Relaxed surfaces of PbTiO3 (Amm2)

Miller indices refer to the conventional cell with roughly a = 4.0 Å, b = 5.7 Å, c = 5.8 Å. A slab's termination, or an adsorbate's site, needn't be the most stable one. Unless it was free, the lattice is the bulk crystal's, which may come from another functional.

A (100) slab with PbO beyond the crystal's formula (O10Pb4Ti3), relaxed in r2SCAN+rVV10:
17
Lattice="3.9913 0 0 -0.0681 3.9908 0 0 0 26.3781" pbc="T T F"
Pb 3.978 0.013 7.426
O 2.37 1.594 7.386
Ti 2.169 1.791 9.231
O 0.33 1.562 9.255
O 2.367 3.634 9.255
O 2.377 1.587 11.245
Pb 0.023 3.901 11.271
O 0.337 1.599 13.189
Ti 2.169 1.792 13.189
O 2.331 3.626 13.189
O 2.377 1.587 15.133
Pb 0.023 3.901 15.107
O 0.33 1.562 17.123
Ti 2.169 1.791 17.147
O 2.367 3.634 17.123
Pb 3.978 0.013 18.952
O 2.37 1.594 18.992
